Relaxed crystal structures

V3Cr2B6 (Cmmm), relaxed in r2SCAN:
{"group": "Cmmm", "cell": {"a": 2.948, "b": 20.958, "c": 2.972}, "sites": [["V", "2a", 0, 0, 0], ["V", "4j", 0, 0.1939, 0.5], ["Cr", "4i", 0, 0.3831, 0], ["B", "4i", 0, 0.2741, 0], ["B", "4j", 0, 0.0858, 0.5], ["B", "4j", 0, 0.4587, 0.5]]}

TaVB3 (Cmcm), relaxed in r2SCAN:
{"group": "Cmcm", "cell": {"a": 3.191, "b": 18.712, "c": 3.049}, "sites": [["Ta", "4c", 0, 0.0726, 0.25], ["V", "4c", 0, 0.7948, 0.25], ["B", "4c", 0, 0.3779, 0.25], ["B", "4c", 0, 0.4759, 0.25], ["B", "4c", 0, 0.6729, 0.25]]}
